Relaxed point defects in Zn4V2O9 (P21)

Each is one defect in a periodic cell, named by the atoms that it adds and removes. Nearby atoms may have rearranged, and its site needn't be the most stable one. Unless it was free, the lattice is the bulk crystal's, which may come from another functional.

Ti in place of one V atom (O72TiV15Zn32, charge -1), loosely relaxed in r2SCAN:
120
Lattice="-4.9793 0 -9.155 9.6683 -8.135 -0.0452 -9.6683 -8.135 0.0452" pbc="T T T"
V -3.596 -6.747 -9.132
V 0.033 -6.727 -8.908
V -9.649 -6.725 -8.823
O -1.846 -11.18 -8.709
O -1.842 -3.069 -8.745
O -6.594 -12.402 -8.636
O -6.605 -4.318 -8.627
Zn -3.446 -1.965 -8.494
O -5.162 -14.78 -8.448
Zn -3.512 -10.209 -8.386
O -5.244 -6.683 -8.435
O -8.833 -10.668 -8.09
O 0.828 -10.644 -8.135
O 0.105 -5.275 -8.056
O 3.387 -9.671 -8.009
O -9.472 -5.273 -8.001
O -6.315 -9.635 -7.945
O -0.374 -7.961 -7.76
O -2.576 -6.306 -7.791
O -2.419 -14.435 -7.719
O -9.952 -7.983 -7.689
Zn -2.123 -4.463 -7.255
Zn -2.118 -12.617 -7.212
Zn -5.357 -13.192 -7.141
Zn 4.238 -8.12 -7.127
Zn -5.397 -4.997 -7.065
O -3.946 -11.876 -7.01
Zn -5.465 -8.157 -6.976
O -3.941 -3.758 -7.009
Zn 1.063 -12.163 -6.784
Zn 0.955 -9.109 -6.799
O -3.671 -9.043 -6.805
Zn 1.05 -4.07 -6.804
O -3.639 -0.899 -6.846
Zn -8.678 -9.15 -6.727
Zn -2.051 -7.905 -6.565
Zn -11.698 -7.882 -6.512
O 2.385 -7.903 -6.178
O -7.287 -7.909 -6.081
O 2.579 -5.081 -6.091
O -7.103 -5.061 -6.004
O -0.822 -12.017 -5.862
O -0.835 -3.901 -5.871
O -4.887 -14.775 -5.799
O -4.914 -6.612 -5.805
Zn -4.046 -10.574 -5.581
O -0.845 -9.178 -5.557
Zn -4.037 -2.403 -5.633
O -8.125 -10.658 -5.504
O 1.53 -10.601 -5.546
O -10.523 -9.204 -5.527
V -7.451 -6.495 -5.055
V 2.216 -6.503 -5.136
O -2.311 -14.862 -4.898
O -2.336 -6.725 -4.934
V -1.031 -10.673 -4.761
V -1.046 -2.555 -4.767
O 0.6 -6.376 -4.709
O 4.103 -10.342 -4.562
O -9.062 -6.373 -4.633
O -5.574 -10.479 -4.467
V -3.952 -14.756 -4.371
V -3.976 -6.622 -4.367
O -2.667 -10.788 -4.2
O -2.683 -2.663 -4.212
V -7.186 -10.586 -4.052
V 2.501 -10.503 -4.112
O 3.144 -6.562 -3.675
O -4.16 -13.249 -3.597
O -6.515 -6.565 -3.602
Zn -0.931 -6.505 -3.579
O -4.161 -5.143 -3.561
Zn -0.911 -14.634 -3.541
O -0.089 -10.685 -3.332
O -4.181 -7.981 -3.28
O 5.514 -7.959 -3.3
O -0.084 -2.549 -3.348
O -7.537 -9.136 -3.155
O 2.354 -11.909 -3.114
O 2.112 -9.099 -3.124
O 2.311 -3.841 -3.033
Zn -2.937 -12.002 -2.576
Zn -2.974 -3.858 -2.584
Zn 3.646 -8.111 -2.4
Zn 3.738 -5.06 -2.429
O -1.326 -4.979 -2.351
O -1.335 -13.125 -2.324
Zn -6.065 -8.141 -2.319
Zn -6.068 -5.078 -2.285
O -1.046 -15.986 -2.155
Zn 0.479 -12.211 -2.169
O -1.059 -7.82 -2.152
Zn 0.478 -4.105 -2.178
Zn 0.407 -9.061 -2.07
Zn -9.233 -9.08 -2.028
Zn 6.797 -8.553 -1.935
Zn -2.896 -8.545 -1.905
O -4.609 -12.05 -1.393
O -2.43 -10.375 -1.367
O -4.664 -3.921 -1.389
O -2.439 -2.266 -1.359
O 1.385 -13.65 -1.332
O 1.298 -5.623 -1.222
O -5.078 -9.355 -1.1
O 4.566 -9.345 -1.142
O 3.866 -6.579 -1.069
O -5.882 -6.623 -0.958
Zn -1.5 -6.114 -0.755
Zn -1.396 -14.308 -0.745
O 0.231 -10.717 -0.714
O 0.225 -2.678 -0.717
O -8.014 -8.489 -0.551
O 1.598 -8.369 -0.495
O -3.163 -7.104 -0.455
O 6.552 -7.118 -0.451
V -4.994 -10.811 -0.253
V 4.656 -10.799 -0.292
Ti 1.585 -14.873 -0.062
V -1.416 -10.792 -0.013
V -1.405 -2.698 -0.017

Ti in place of one V atom (O72TiV15Zn32, charge +1), loosely relaxed in r2SCAN:
120
Lattice="-4.9793 0 -9.155 9.6683 -8.135 -0.0452 -9.6683 -8.135 0.0452" pbc="T T T"
V -3.556 -6.761 -9.147
V -9.513 -6.651 -8.859
V -0.013 -6.724 -8.873
Ti -3.602 -15.117 -8.687
O -1.807 -11.111 -8.736
O -6.439 -4.287 -8.708
O -1.905 -3.162 -8.738
O -6.719 -12.356 -8.578
Zn -3.515 -10.18 -8.423
O -5.209 -6.721 -8.442
O -5.38 -14.712 -8.308
Zn -3.569 -2.307 -8.185
O -8.932 -10.626 -8.115
O 0.874 -10.59 -8.098
O -9.314 -5.194 -8.053
O -6.348 -9.608 -8.008
O 0.039 -5.271 -7.993
O -2.364 -14.25 -7.758
O -2.595 -6.341 -7.765
O -6.122 -1.629 -7.807
O -0.416 -7.969 -7.749
O -9.917 -7.891 -7.712
O -13.137 -8.602 -7.63
Zn -1.971 -4.563 -7.271
Zn -2.117 -12.459 -7.215
Zn -5.4 -5.092 -7.165
Zn -5.451 -13.074 -7.064
O -3.979 -11.853 -7.024
Zn -5.481 -8.191 -6.992
Zn 4.01 -8.114 -7.026
O -3.904 -3.829 -6.908
Zn -8.581 -12.162 -6.808
Zn 1.088 -12.136 -6.753
Zn -8.684 -9.126 -6.767
O -3.682 -9.056 -6.817
Zn 0.866 -9.117 -6.718
Zn -11.538 -7.801 -6.564
Zn -2.084 -7.922 -6.549
O -7.287 -7.888 -6.078
O 2.262 -7.904 -6.105
O 2.57 -5.07 -6.037
O -7.05 -5.044 -6.017
O -0.805 -11.99 -5.862
O 4.79 -6.758 -5.837
O -4.878 -6.651 -5.833
O -0.846 -3.905 -5.82
O -8.096 -10.634 -5.555
Zn -4.049 -10.558 -5.582
O -10.557 -9.221 -5.585
O 1.525 -10.628 -5.471
O -0.867 -9.156 -5.519
V -7.428 -6.473 -5.062
V 2.162 -6.477 -5.08
Zn -4.203 -3.388 -5.09
O -2.291 -14.923 -4.936
O -2.358 -6.699 -4.936
V -1.079 -2.546 -4.772
V -1.04 -10.667 -4.741
O 0.556 -6.297 -4.685
O -9.026 -6.329 -4.579
O -5.556 -10.493 -4.458
V -3.929 -14.813 -4.376
O 4.033 -10.542 -4.401
V -3.992 -6.59 -4.383
O -2.672 -10.809 -4.197
V -7.177 -10.605 -4.079
O -2.688 -2.639 -4.126
V 2.416 -10.61 -3.993
O -4.157 -4.964 -3.733
Zn -0.927 -14.651 -3.56
O -4.134 -13.309 -3.593
O 3.097 -6.581 -3.633
O -6.427 -6.517 -3.647
Zn -0.956 -6.512 -3.582
O -0.083 -2.541 -3.374
O -0.076 -10.677 -3.327
O 5.482 -7.988 -3.311
O -7.531 -9.182 -3.152
O -4.152 -7.891 -3.243
O 2.133 -9.161 -3.074
O 2.304 -3.875 -3.08
O 2.245 -12.031 -2.919
Zn -2.968 -12.007 -2.57
Zn -2.86 -3.839 -2.468
Zn 3.629 -8.109 -2.369
Zn 3.737 -5.066 -2.428
O -1.302 -13.126 -2.301
Zn -6.117 -8.036 -2.306
Zn -5.894 -5.005 -2.339
O -1.283 -4.98 -2.341
Zn 0.445 -12.278 -2.191
Zn -9.309 -9.038 -2.191
O -1.031 -7.836 -2.177
Zn 0.51 -4.072 -2.188
O -1.143 -15.973 -2.15
Zn 0.399 -9.098 -2.049
Zn 6.704 -8.56 -1.894
Zn -2.872 -8.539 -1.907
O -4.637 -12.039 -1.403
O -2.447 -10.377 -1.394
O -4.562 -3.823 -1.407
O 1.234 -14.291 -1.289
O -8.033 -7.591 -1.301
O -2.356 -2.21 -1.282
O 1.288 -5.578 -1.174
O -5.263 -9.348 -1.094
O 4.663 -9.283 -1.119
O -5.6 -6.47 -1.056
O 3.801 -6.58 -1.024
Zn -1.451 -14.348 -0.767
Zn -1.41 -6.184 -0.8
O 0.232 -10.831 -0.708
O 0.333 -2.489 -0.739
O 1.592 -8.397 -0.518
O -3.03 -7.17 -0.407
O 6.5 -7.098 -0.42
V -5.09 -10.804 -0.268
V 4.723 -10.745 -0.269
V -1.439 -10.798 -0.035
V -1.291 -2.646 0.004

Ti in place of one V atom (O72TiV15Zn32, charge +3), loosely relaxed in r2SCAN:
120
Lattice="-4.9793 0 -9.155 9.6683 -8.135 -0.0452 -9.6683 -8.135 0.0452" pbc="T T T"
V -3.561 -6.763 -9.159
V -0.026 -6.728 -8.877
V -9.527 -6.641 -8.863
Ti -3.608 -15.158 -8.652
O -1.815 -11.111 -8.733
O -6.428 -4.283 -8.717
O -1.889 -3.171 -8.731
O -6.711 -12.396 -8.604
Zn -3.51 -10.164 -8.457
O -5.213 -6.727 -8.449
O -5.368 -14.723 -8.32
Zn -3.565 -2.331 -8.182
O -8.913 -10.642 -8.112
O 0.873 -10.593 -8.102
O -9.377 -5.171 -8.068
O -6.361 -9.641 -7.979
O 0.02 -5.273 -7.998
O -0.425 -7.971 -7.753
O -2.61 -6.363 -7.762
O -6.105 -1.632 -7.799
O -2.39 -14.253 -7.734
O -9.902 -7.866 -7.688
O -13.085 -8.619 -7.647
Zn -1.963 -4.588 -7.267
Zn -2.091 -12.458 -7.226
Zn -5.4 -5.093 -7.166
Zn -5.439 -13.094 -7.035
O -3.965 -11.865 -7.012
Zn -5.496 -8.188 -7.006
Zn 3.968 -8.113 -7.015
Zn 1.088 -4.043 -6.854
O -3.89 -3.847 -6.909
Zn 1.083 -12.135 -6.757
Zn -8.663 -9.138 -6.783
O -3.701 -9.077 -6.823
Zn 0.856 -9.12 -6.724
Zn -2.1 -7.931 -6.56
Zn -11.509 -7.789 -6.531
O -7.289 -7.903 -6.07
O 2.235 -7.891 -6.101
O -7.069 -5.059 -6.035
O 2.572 -5.069 -6.038
O -0.809 -11.992 -5.85
O 4.822 -6.777 -5.861
O -4.889 -6.66 -5.839
O -0.834 -3.919 -5.808
Zn -4.056 -10.562 -5.587
O -10.543 -9.244 -5.603
O -8.094 -10.638 -5.54
O 1.508 -10.627 -5.47
O -0.887 -9.153 -5.537
V -7.434 -6.479 -5.065
V 2.161 -6.471 -5.068
Zn -4.195 -3.391 -5.095
O -2.272 -14.932 -4.915
O -2.373 -6.709 -4.94
V -1.067 -2.556 -4.775
V -1.05 -10.655 -4.747
O -9.029 -6.357 -4.574
O 0.57 -6.275 -4.634
O -5.557 -10.499 -4.452
V -3.921 -14.823 -4.377
O 4.031 -10.552 -4.414
V -4.005 -6.59 -4.387
O -2.683 -10.796 -4.204
V -7.176 -10.628 -4.073
O -2.668 -2.642 -4.134
V 2.417 -10.608 -4
O 3.145 -6.59 -3.651
O -4.164 -4.963 -3.743
O -4.12 -13.309 -3.609
O -6.428 -6.523 -3.645
Zn -0.982 -6.489 -3.591
Zn -0.919 -14.651 -3.531
O -0.049 -2.526 -3.361
O -0.1 -10.629 -3.318
O 5.518 -7.987 -3.294
O -4.163 -7.892 -3.235
O -7.494 -9.208 -3.082
O 2.144 -9.157 -3.083
O 2.303 -3.904 -3.101
O 2.22 -12.03 -2.923
Zn -2.984 -11.991 -2.589
Zn -2.883 -3.821 -2.461
Zn 3.653 -8.122 -2.382
Zn 3.746 -5.084 -2.428
Zn -5.903 -4.993 -2.357
O -1.295 -4.961 -2.351
O -1.303 -13.126 -2.304
Zn -6.067 -8.049 -2.322
Zn 0.413 -12.224 -2.213
Zn -9.276 -9.052 -2.217
O -1.047 -7.808 -2.176
Zn 0.506 -4.075 -2.19
O -1.075 -15.978 -2.123
Zn 0.402 -9.057 -2.081
Zn -2.874 -8.537 -1.907
Zn 6.746 -8.535 -1.873
O -4.642 -12.036 -1.416
O -2.449 -10.373 -1.395
O -4.575 -3.834 -1.414
O 1.294 -14.306 -1.297
O -8.024 -7.546 -1.344
O -2.352 -2.198 -1.284
O 1.271 -5.569 -1.177
O -5.246 -9.333 -1.061
O 4.659 -9.287 -1.112
O -5.647 -6.486 -1.062
O 3.781 -6.591 -1.022
Zn -1.409 -6.162 -0.798
Zn -1.537 -14.192 -0.673
O 0.212 -10.829 -0.701
O 0.341 -2.478 -0.742
O 1.571 -8.401 -0.532
O -3.048 -7.136 -0.413
O 6.498 -7.083 -0.43
V -5.083 -10.808 -0.262
V 4.717 -10.748 -0.27
V -1.452 -10.805 -0.029
V -1.285 -2.638 0.004

Ti in place of one V atom (O72TiV15Zn32, atomic moments summing to 0.9 μB), loosely relaxed in r2SCAN:
120
Lattice="-4.9793 0 -9.155 9.6683 -8.135 -0.0452 -9.6683 -8.135 0.0452" pbc="T T T"
V -3.599 -6.746 -9.137
V 0.031 -6.724 -8.904
V -9.652 -6.726 -8.826
O -1.848 -11.184 -8.704
O -1.848 -3.061 -8.744
O -6.598 -12.398 -8.632
O -6.605 -4.317 -8.622
O -5.157 -14.763 -8.454
Zn -3.468 -1.99 -8.477
Zn -3.508 -10.202 -8.393
O -5.244 -6.679 -8.439
O -8.837 -10.664 -8.091
O 0.832 -10.646 -8.144
O 0.095 -5.268 -8.054
O 3.391 -9.666 -8.013
O -9.504 -5.268 -8.006
O -6.323 -9.631 -7.94
O -0.378 -7.959 -7.758
O -2.583 -6.302 -7.792
O -2.446 -14.446 -7.702
O -9.956 -7.972 -7.674
Zn -2.102 -4.467 -7.265
Zn -2.111 -12.624 -7.214
Zn -5.367 -13.182 -7.135
Zn 4.23 -8.11 -7.135
Zn -5.398 -4.994 -7.068
O -3.936 -11.883 -7.002
Zn -5.465 -8.152 -6.978
O -3.932 -3.745 -7.014
Zn 1.059 -12.163 -6.795
Zn 0.958 -9.109 -6.809
O -3.673 -9.048 -6.805
Zn 1.052 -4.068 -6.805
O -3.641 -0.902 -6.843
Zn -8.665 -9.15 -6.736
Zn -2.051 -7.905 -6.568
Zn -11.689 -7.89 -6.51
O 2.385 -7.903 -6.18
O -7.284 -7.906 -6.072
O 2.577 -5.081 -6.089
O -7.11 -5.058 -6.008
O -0.824 -12.025 -5.861
O -0.836 -3.898 -5.863
O -4.881 -14.777 -5.807
O -4.914 -6.599 -5.813
Zn -4.045 -10.571 -5.579
O -0.853 -9.186 -5.557
Zn -4.039 -2.403 -5.62
O -8.129 -10.654 -5.5
O 1.51 -10.599 -5.545
O -10.525 -9.201 -5.525
V -7.445 -6.49 -5.052
V 2.22 -6.505 -5.134
O -2.31 -14.871 -4.899
O -2.329 -6.72 -4.944
V -1.028 -10.679 -4.763
V -1.046 -2.552 -4.764
O 0.607 -6.378 -4.698
O 4.091 -10.361 -4.568
O -9.055 -6.374 -4.623
O -5.573 -10.475 -4.466
V -3.955 -14.763 -4.37
V -3.968 -6.613 -4.377
O -2.662 -10.797 -4.203
O -2.682 -2.657 -4.21
V 2.488 -10.501 -4.117
V -7.186 -10.586 -4.049
O 3.164 -6.565 -3.679
Zn -0.913 -14.647 -3.552
O -4.144 -13.259 -3.586
O -6.506 -6.557 -3.593
Zn -0.931 -6.502 -3.581
O -4.148 -5.137 -3.573
O -0.091 -10.688 -3.317
O -4.168 -7.978 -3.289
O 5.518 -7.971 -3.305
O -0.083 -2.533 -3.337
O 2.335 -11.909 -3.114
O -7.526 -9.138 -3.131
O 2.11 -9.097 -3.131
O 2.307 -3.846 -3.043
Zn -2.937 -11.999 -2.571
Zn -2.98 -3.859 -2.579
Zn 3.646 -8.112 -2.399
Zn 3.739 -5.062 -2.427
O -1.324 -4.975 -2.353
O -1.312 -13.134 -2.325
Zn -6.027 -8.138 -2.349
Zn -6.091 -5.074 -2.267
Zn 0.482 -12.206 -2.179
Zn 0.477 -4.108 -2.181
O -1.037 -15.98 -2.144
Zn 0.407 -9.06 -2.068
O -1.056 -7.814 -2.15
Zn -9.229 -9.094 -2.035
Zn 6.789 -8.556 -1.928
Zn -2.886 -8.544 -1.915
O -4.616 -12.042 -1.398
O -2.431 -10.377 -1.371
O -4.676 -3.931 -1.39
O -2.439 -2.267 -1.365
O 1.411 -13.613 -1.323
O 1.302 -5.622 -1.227
O 4.56 -9.354 -1.147
O -5.084 -9.343 -1.094
O 3.867 -6.582 -1.067
O -5.911 -6.641 -0.942
Zn -1.499 -6.116 -0.76
Zn -1.404 -14.315 -0.741
O 0.226 -10.721 -0.708
O 0.221 -2.684 -0.717
O -8.063 -8.496 -0.525
O 1.594 -8.37 -0.499
O -3.172 -7.097 -0.46
O 6.55 -7.118 -0.452
V -5 -10.803 -0.254
V 4.651 -10.805 -0.295
Ti 1.583 -14.87 -0.066
V -1.422 -10.787 -0.009
V -1.412 -2.698 -0.017

Ti in place of one V atom (O72TiV15Zn32, charge +2, atomic moments summing to 0.9 μB), loosely relaxed in r2SCAN:
120
Lattice="-4.9793 0 -9.155 9.6683 -8.135 -0.0452 -9.6683 -8.135 0.0452" pbc="T T T"
V -3.571 -6.77 -9.155
V -6.266 -2.636 -9.14
V -9.534 -6.658 -8.868
V -0.02 -6.734 -8.869
O -1.812 -11.122 -8.732
O -6.433 -4.282 -8.712
O -1.886 -3.193 -8.732
Ti -3.57 -15.177 -8.619
O -6.699 -12.403 -8.607
Zn -3.513 -10.176 -8.445
O -5.225 -6.729 -8.449
O -5.337 -14.739 -8.327
Zn -3.559 -2.351 -8.183
O -8.914 -10.656 -8.104
O 0.879 -10.598 -8.103
O -9.344 -5.2 -8.07
O -6.379 -9.637 -7.985
O 0.04 -5.289 -7.979
O -0.438 -7.984 -7.763
O -2.607 -6.354 -7.775
O -6.1 -1.625 -7.789
O -2.379 -14.253 -7.717
O -13.044 -8.635 -7.655
O -9.886 -7.882 -7.692
Zn -1.967 -4.592 -7.261
Zn -2.124 -12.447 -7.201
Zn -5.407 -5.096 -7.173
Zn -5.433 -13.095 -7.055
O -3.986 -11.857 -7.02
Zn -5.497 -8.195 -7.004
Zn 3.939 -8.098 -7.019
O -3.903 -3.84 -6.911
Zn 1.077 -12.14 -6.757
Zn -8.646 -9.151 -6.776
O -3.709 -9.067 -6.83
Zn 1.086 -4.04 -6.83
Zn 0.835 -9.123 -6.716
Zn -2.115 -7.935 -6.564
Zn -11.472 -7.791 -6.508
O -7.282 -7.9 -6.062
O 2.212 -7.884 -6.108
O -7.067 -5.054 -6.028
O 2.584 -5.074 -6.042
O -0.804 -12.001 -5.854
O 4.818 -6.799 -5.855
O -4.879 -6.649 -5.84
O -0.844 -3.922 -5.814
Zn -4.074 -10.56 -5.585
O -10.527 -9.242 -5.581
O -8.082 -10.641 -5.52
O 1.519 -10.626 -5.47
O -0.892 -9.159 -5.539
V -7.432 -6.476 -5.061
V 2.159 -6.466 -5.069
Zn -4.203 -3.382 -5.093
O -2.359 -6.699 -4.95
O -2.277 -14.933 -4.904
V -1.055 -10.663 -4.752
V -1.076 -2.561 -4.774
O -9.025 -6.353 -4.557
O 0.572 -6.248 -4.631
V -3.927 -14.825 -4.371
O -5.561 -10.465 -4.42
O 4.035 -10.525 -4.41
V -3.988 -6.584 -4.396
O -2.685 -10.809 -4.207
O -2.683 -2.634 -4.133
V -7.177 -10.604 -4.044
V 2.419 -10.6 -3.998
O 3.144 -6.592 -3.655
O -4.155 -4.964 -3.74
O -4.13 -13.308 -3.616
O -6.419 -6.517 -3.65
Zn -0.975 -6.486 -3.581
Zn -0.924 -14.647 -3.529
O -0.069 -2.552 -3.373
O -0.095 -10.635 -3.333
O 5.521 -7.985 -3.282
O -4.143 -7.901 -3.256
O -7.521 -9.185 -3.052
O 2.134 -9.148 -3.087
O 2.31 -3.888 -3.081
O 2.237 -12.021 -2.916
Zn -2.979 -12.002 -2.59
Zn -2.87 -3.822 -2.464
Zn -6.025 -8.064 -2.362
Zn 3.651 -8.122 -2.378
Zn 3.742 -5.081 -2.426
Zn -5.887 -5 -2.352
O -1.295 -13.124 -2.294
O -1.295 -4.963 -2.339
Zn 0.416 -12.208 -2.213
Zn -9.315 -9.077 -2.241
O -1.042 -7.813 -2.176
Zn 0.508 -4.082 -2.177
O -1.071 -15.964 -2.096
Zn 0.4 -9.061 -2.07
Zn -2.862 -8.546 -1.92
Zn 6.744 -8.537 -1.859
O -4.634 -12.044 -1.412
O -2.451 -10.381 -1.391
O -8.075 -7.436 -1.373
O -4.566 -3.842 -1.407
O 1.303 -14.224 -1.279
O -2.347 -2.197 -1.277
O 1.285 -5.588 -1.184
O -5.265 -9.352 -1.062
O 4.66 -9.3 -1.118
O 3.808 -6.589 -1.028
O -5.69 -6.51 -1.048
Zn -1.422 -6.177 -0.805
Zn -1.514 -14.232 -0.686
O 0.211 -10.817 -0.707
O 0.337 -2.478 -0.737
O 1.587 -8.405 -0.528
O -3.062 -7.151 -0.438
O 6.512 -7.101 -0.404
V -5.079 -10.821 -0.26
V 4.719 -10.756 -0.268
V -1.453 -10.81 -0.031

Zr in place of one V atom (O72V15Zn32Zr, charge -1), loosely relaxed in r2SCAN:
120
Lattice="-4.9793 0 -9.155 9.6683 -8.135 -0.0452 -9.6683 -8.135 0.0452" pbc="T T T"
V -3.595 -6.752 -9.14
V 0.017 -6.743 -8.91
V -9.607 -6.756 -8.804
O -1.861 -11.205 -8.667
O -1.834 -3.121 -8.744
O -6.626 -12.382 -8.613
O -6.64 -4.323 -8.607
Zn -3.467 -2.049 -8.494
O -5.237 -14.751 -8.424
Zn -3.524 -10.22 -8.387
O -5.24 -6.671 -8.445
O 0.83 -10.652 -8.173
O -8.822 -10.687 -8.106
O 3.366 -9.664 -8.018
O -9.403 -5.297 -8.009
O 0.122 -5.303 -8.045
O -6.369 -9.599 -7.936
O -0.401 -7.985 -7.778
O -2.576 -6.309 -7.799
O -9.897 -8.013 -7.67
O -2.312 -14.428 -7.608
Zn -2.124 -4.481 -7.237
Zn -5.394 -13.186 -7.097
Zn -2.138 -12.598 -7.131
Zn 4.222 -8.137 -7.101
Zn -5.403 -4.98 -7.07
O -3.972 -11.885 -6.995
Zn -5.464 -8.137 -6.985
O -3.939 -3.741 -7.023
O -3.62 -0.881 -6.889
Zn 1.067 -12.158 -6.793
Zn 0.954 -9.104 -6.843
O -3.688 -9.049 -6.81
Zn 1.046 -4.074 -6.806
Zn -8.6 -9.162 -6.748
Zn -2.067 -7.912 -6.569
Zn -11.662 -7.898 -6.455
O 2.366 -7.89 -6.18
O -7.263 -7.884 -6.057
O 2.57 -5.079 -6.067
O -7.099 -5.041 -5.987
O -0.832 -3.915 -5.868
O -4.861 -14.799 -5.796
O -0.797 -12.028 -5.84
O -4.9 -6.583 -5.828
Zn -4.046 -10.564 -5.576
O 1.48 -10.57 -5.577
O -0.864 -9.176 -5.563
Zn -4.025 -2.378 -5.648
O -8.107 -10.664 -5.518
O -10.507 -9.217 -5.516
V 2.21 -6.505 -5.119
O -2.33 -6.726 -4.955
V -7.426 -6.472 -5.033
O -2.302 -14.883 -4.839
V -1.013 -10.666 -4.762
V -1.047 -2.566 -4.767
O 4.083 -10.19 -4.67
O 0.603 -6.362 -4.672
O -9.03 -6.361 -4.58
O -5.561 -10.508 -4.451
V -3.953 -14.766 -4.35
V -3.972 -6.608 -4.382
O -2.655 -10.794 -4.211
V 2.498 -10.417 -4.174
O -2.687 -2.655 -4.22
V -7.18 -10.591 -4.056
O 3.179 -6.553 -3.686
O -4.156 -13.243 -3.61
O -6.458 -6.532 -3.59
Zn -0.952 -6.496 -3.581
O -4.107 -5.127 -3.602
Zn -0.893 -14.621 -3.507
O -0.078 -2.561 -3.351
O -0.095 -10.656 -3.315
O -4.159 -7.987 -3.297
O 5.521 -7.961 -3.262
O 2.4 -11.817 -3.212
O -7.519 -9.118 -3.204
O 2.085 -9.032 -3.16
O 2.301 -3.834 -3.019
Zn -2.948 -11.992 -2.592
Zn -3 -3.855 -2.576
Zn -6.007 -8.16 -2.37
Zn 3.646 -8.114 -2.404
Zn 3.729 -5.057 -2.427
O -1.344 -13.115 -2.298
O -1.345 -4.977 -2.347
Zn 0.446 -12.161 -2.168
O -1.052 -7.81 -2.156
Zn -6.215 -5.054 -2.207
Zn 0.464 -4.125 -2.178
O -1.003 -15.975 -2.124
Zn -9.231 -9.127 -2.057
Zn 0.415 -9.043 -2.071
Zn -2.875 -8.545 -1.93
Zn 6.844 -8.549 -1.946
O 1.536 -13.489 -1.411
O -4.601 -12.082 -1.392
O -2.444 -10.375 -1.379
O -4.721 -3.953 -1.399
O -2.472 -2.272 -1.377
O 1.301 -5.644 -1.243
O -5.099 -9.394 -1.114
O 4.481 -9.386 -1.147
O 3.854 -6.583 -1.069
O -5.863 -6.688 -0.928
Zn -1.504 -6.117 -0.759
Zn -1.48 -14.249 -0.7
O 0.189 -10.698 -0.687
O 0.169 -2.733 -0.709
O -8.001 -8.643 -0.597
O 1.592 -8.381 -0.486
O -3.137 -7.144 -0.456
O 6.533 -7.147 -0.456
V -4.998 -10.838 -0.258
V 4.621 -10.828 -0.298
V -1.461 -10.77 0.003
Zr -8.032 -6.762 -0.022
V -1.454 -2.706 -0.013

Zr in place of one V atom (O72V15Zn32Zr, charge +1), loosely relaxed in r2SCAN:
120
Lattice="-4.9793 0 -9.155 9.6683 -8.135 -0.0452 -9.6683 -8.135 0.0452" pbc="T T T"
V -3.605 -6.779 -9.131
V -0.01 -6.734 -8.879
Zr -12.941 -6.931 -8.839
V -9.562 -6.614 -8.801
O -1.807 -11.132 -8.693
O -6.426 -4.283 -8.709
O -1.937 -3.224 -8.741
O -6.743 -12.346 -8.571
O -5.229 -14.676 -8.392
Zn -3.522 -10.197 -8.418
O -5.264 -6.735 -8.438
Zn -3.577 -2.327 -8.172
O -8.971 -10.653 -8.125
O 0.877 -10.586 -8.091
O -6.439 -9.586 -7.977
O 0.028 -5.277 -8.009
O -9.212 -5.171 -8.045
O -0.427 -7.973 -7.753
O -2.628 -6.363 -7.762
O -6.081 -1.615 -7.826
O -13.016 -8.621 -7.702
O -2.109 -14.244 -7.562
O -9.75 -7.861 -7.629
Zn -1.977 -4.596 -7.266
Zn -5.406 -5.088 -7.16
Zn -5.431 -13.126 -7.089
Zn -2.127 -12.428 -7.103
Zn 4.112 -8.064 -7.144
O -3.988 -11.857 -7.022
Zn -5.476 -8.194 -6.977
Zn 1.095 -4.053 -6.869
O -3.91 -3.838 -6.896
Zn -8.551 -9.174 -6.798
O -3.696 -9.066 -6.812
Zn 1.094 -12.107 -6.708
Zn 0.89 -9.092 -6.728
Zn -2.09 -7.931 -6.544
Zn -11.446 -7.791 -6.459
O 2.332 -7.904 -6.18
O 2.579 -5.093 -6.059
O -7.235 -7.896 -6.002
O -7.048 -5.04 -6.003
O 4.851 -6.762 -5.877
O -0.772 -11.983 -5.798
O -4.855 -6.635 -5.836
O -0.845 -3.974 -5.807
O -8.085 -10.666 -5.562
Zn -4.068 -10.561 -5.574
O -10.562 -9.293 -5.62
O 1.539 -10.595 -5.461
O -0.859 -9.148 -5.523
V 2.189 -6.514 -5.117
Zn -4.204 -3.387 -5.082
V -7.414 -6.459 -5.035
O -2.363 -6.738 -4.905
O -2.288 -14.958 -4.841
V -1.081 -2.595 -4.784
V -1.043 -10.638 -4.716
O 0.578 -6.39 -4.705
O -9.015 -6.339 -4.556
V -3.944 -14.832 -4.361
O -5.56 -10.558 -4.434
O 4.059 -10.507 -4.389
V -4 -6.588 -4.37
O -2.684 -10.781 -4.193
V -7.186 -10.664 -4.07
O -2.681 -2.658 -4.121
V 2.44 -10.568 -3.988
O 3.148 -6.602 -3.686
O -4.137 -4.967 -3.731
O -4.148 -13.318 -3.596
O -6.377 -6.467 -3.634
Zn -0.932 -6.497 -3.583
Zn -0.912 -14.617 -3.504
O -0.073 -2.557 -3.393
O -0.093 -10.634 -3.297
O 5.462 -8.014 -3.3
O -4.197 -7.904 -3.226
O -7.515 -9.267 -3.101
O 2.124 -9.122 -3.076
O 2.27 -3.948 -3.104
O 2.246 -11.971 -2.916
Zn -3.006 -11.995 -2.578
Zn -2.886 -3.851 -2.459
Zn -6.109 -8.053 -2.37
Zn 3.637 -8.115 -2.369
Zn 3.739 -5.086 -2.447
O -1.361 -13.091 -2.295
Zn -5.966 -5.023 -2.273
O -1.287 -4.975 -2.35
Zn 0.414 -12.255 -2.208
Zn -9.361 -9.047 -2.245
O -1.043 -7.818 -2.158
Zn 0.499 -4.074 -2.168
O -1.183 -15.982 -2.139
Zn 0.395 -9.076 -2.042
Zn 6.689 -8.566 -1.887
Zn -2.871 -8.534 -1.935
O -8.153 -7.407 -1.739
O 1.121 -14.119 -1.505
O -4.694 -11.973 -1.453
O -2.483 -10.359 -1.381
O -4.59 -3.89 -1.377
O -2.381 -2.227 -1.278
O 1.266 -5.601 -1.161
O 4.638 -9.329 -1.115
O -5.393 -9.297 -1.002
O 3.823 -6.587 -1.046
Zn -1.429 -14.332 -0.752
O -5.91 -6.488 -0.847
Zn -1.45 -6.173 -0.803
O 0.33 -2.49 -0.758
O 0.189 -10.812 -0.68
O -3.172 -7.059 -0.56
O 1.575 -8.41 -0.501
O 6.517 -7.103 -0.396
V -5.149 -10.795 -0.263
V 4.717 -10.776 -0.25
V -1.481 -10.782 -0.019
V -1.288 -2.642 -0.005
